Relaxed structures: BaV2P2

In BaV2P2, every V atom was replaced by Ti or Ta. Each began in the structure of BaV2P2, and the atoms and the lattice relaxed within its symmetry.

BaV2P2 (I4/mmm), relaxed in LDA (VASP):
{"group": "I4/mmm", "cell": {"a": 3.739, "c": 13.269}, "sites": [["Ba", "2a", 0, 0, 0], ["P", "4e", 0, 0, 0.3594], ["V", "4d", 0, 0.5, 0.25]]}

BaV2P2 (I4/mmm), relaxed in SOGGA11 (VASP):
{"group": "I4/mmm", "cell": {"a": 3.891, "c": 13.598}, "sites": [["Ba", "2a", 0, 0, 0], ["P", "4e", 0, 0, 0.3579], ["V", "4d", 0, 0.5, 0.25]]}

BaV2P2 (I4/mmm), relaxed in AM05 (SIESTA):
{"group": "I4/mmm", "cell": {"a": 3.795, "c": 13.285}, "sites": [["Ba", "2a", 0, 0, 0], ["P", "4e", 0, 0, 0.3593], ["V", "4d", 0, 0.5, 0.25]]}

BaTi2P2 (I4/mmm), relaxed in PBEsol (our DFT code):
{"group": "I4/mmm", "cell": {"a": 4.021, "c": 13.095}, "sites": [["Ba", "2a", 0, 0, 0], ["P", "4e", 0, 0, 0.3593], ["Ti", "4d", 0, 0.5, 0.25]]}

BaTi2P2 (I4/mmm), relaxed in LDA (VASP):
{"group": "I4/mmm", "cell": {"a": 3.984, "c": 12.994}, "sites": [["Ba", "2a", 0, 0, 0], ["P", "4e", 0, 0, 0.36], ["Ti", "4d", 0, 0.5, 0.25]]}

BaTi2P2 (I4/mmm), relaxed in SOGGA11 (VASP):
{"group": "I4/mmm", "cell": {"a": 4.145, "c": 13.496}, "sites": [["Ba", "2a", 0, 0, 0], ["P", "4e", 0, 0, 0.3551], ["Ti", "4d", 0, 0.5, 0.25]]}

BaTi2P2 (I4/mmm), relaxed in r2SCAN+SOC (our DFT code):
{"group": "I4/mmm", "cell": {"a": 4.07, "c": 13.399}, "sites": [["Ba", "2a", 0, 0, 0], ["P", "4e", 0, 0, 0.3559], ["Ti", "4d", 0, 0.5, 0.25]]}

BaTi2P2 (I4/mmm), relaxed in HSE06 (our DFT code):
{"group": "I4/mmm", "cell": {"a": 4.05, "c": 13.368}, "sites": [["Ba", "2a", 0, 0, 0], ["P", "4e", 0, 0, 0.3556], ["Ti", "4d", 0, 0.5, 0.25]]}

BaTi2P2 (I4/mmm), relaxed in AM05 (SIESTA):
{"group": "I4/mmm", "cell": {"a": 4.041, "c": 13.061}, "sites": [["Ba", "2a", 0, 0, 0], ["P", "4e", 0, 0, 0.3597], ["Ti", "4d", 0, 0.5, 0.25]]}

BaTa2P2 (I4/mmm), relaxed in PBEsol (our DFT code):
{"group": "I4/mmm", "cell": {"a": 3.969, "c": 13.522}, "sites": [["Ba", "2a", 0, 0, 0], ["P", "4e", 0, 0, 0.368], ["Ta", "4d", 0, 0.5, 0.25]]}

BaTa2P2 (I4/mmm), relaxed in LDA (VASP):
{"group": "I4/mmm", "cell": {"a": 3.944, "c": 13.445}, "sites": [["Ba", "2a", 0, 0, 0], ["P", "4e", 0, 0, 0.3686], ["Ta", "4d", 0, 0.5, 0.25]]}

BaTa2P2 (I4/mmm), relaxed in SOGGA11 (VASP):
{"group": "I4/mmm", "cell": {"a": 4.031, "c": 13.95}, "sites": [["Ba", "2a", 0, 0, 0], ["P", "4e", 0, 0, 0.3657], ["Ta", "4d", 0, 0.5, 0.25]]}

BaTa2P2 (I4/mmm), relaxed in r2SCAN+SOC (our DFT code):
{"group": "I4/mmm", "cell": {"a": 3.995, "c": 13.831}, "sites": [["Ba", "2a", 0, 0, 0], ["P", "4e", 0, 0, 0.3653], ["Ta", "4d", 0, 0.5, 0.25]]}

BaTa2P2 (I4/mmm), relaxed in HSE06 (our DFT code):
{"group": "I4/mmm", "cell": {"a": 3.986, "c": 13.763}, "sites": [["Ba", "2a", 0, 0, 0], ["P", "4e", 0, 0, 0.3661], ["Ta", "4d", 0, 0.5, 0.25]]}

BaTa2P2 (I4/mmm), relaxed in AM05 (SIESTA):
{"group": "I4/mmm", "cell": {"a": 3.97, "c": 13.511}, "sites": [["Ba", "2a", 0, 0, 0], ["P", "4e", 0, 0, 0.3678], ["Ta", "4d", 0, 0.5, 0.25]]}

BaTa2P2 (I4/mmm), held on the lattice of BaV2P2, relaxed in r2SCAN (our DFT code):
{"group": "I4/mmm", "cell": {"a": 3.811, "c": 13.592}, "sites": [["Ba", "2a", 0, 0, 0], ["P", "4e", 0, 0, 0.3718], ["Ta", "4d", 0, 0.5, 0.25]]}

BaTa2P2 (I4/mmm), held on the lattice of BaV2P2, relaxed in PBEsol (our DFT code):
{"group": "I4/mmm", "cell": {"a": 3.771, "c": 13.33}, "sites": [["Ba", "2a", 0, 0, 0], ["P", "4e", 0, 0, 0.3745], ["Ta", "4d", 0, 0.5, 0.25]]}

BaTa2P2 (I4/mmm), held on the lattice of BaV2P2, relaxed in LDA (VASP):
{"group": "I4/mmm", "cell": {"a": 3.738, "c": 13.27}, "sites": [["Ba", "2a", 0, 0, 0], ["P", "4e", 0, 0, 0.3753], ["Ta", "4d", 0, 0.5, 0.25]]}

BaTa2P2 (I4/mmm), held on the lattice of BaV2P2, relaxed in SOGGA11 (VASP):
{"group": "I4/mmm", "cell": {"a": 3.891, "c": 13.597}, "sites": [["Ba", "2a", 0, 0, 0], ["P", "4e", 0, 0, 0.372], ["Ta", "4d", 0, 0.5, 0.25]]}

BaTa2P2 (I4/mmm), held on the lattice of BaV2P2, relaxed in r2SCAN+SOC (our DFT code):
{"group": "I4/mmm", "cell": {"a": 3.81, "c": 13.589}, "sites": [["Ba", "2a", 0, 0, 0], ["P", "4e", 0, 0, 0.3716], ["Ta", "4d", 0, 0.5, 0.25]]}

BaTa2P2 (I4/mmm), held on the lattice of BaV2P2, relaxed in HSE06 (our DFT code):
{"group": "I4/mmm", "cell": {"a": 3.775, "c": 13.519}, "sites": [["Ba", "2a", 0, 0, 0], ["P", "4e", 0, 0, 0.3728], ["Ta", "4d", 0, 0.5, 0.25]]}

BaTa2P2 (I4/mmm), held on the lattice of BaV2P2, relaxed in AM05 (SIESTA):
{"group": "I4/mmm", "cell": {"a": 3.794, "c": 13.286}, "sites": [["Ba", "2a", 0, 0, 0], ["P", "4e", 0, 0, 0.3737], ["Ta", "4d", 0, 0.5, 0.25]]}
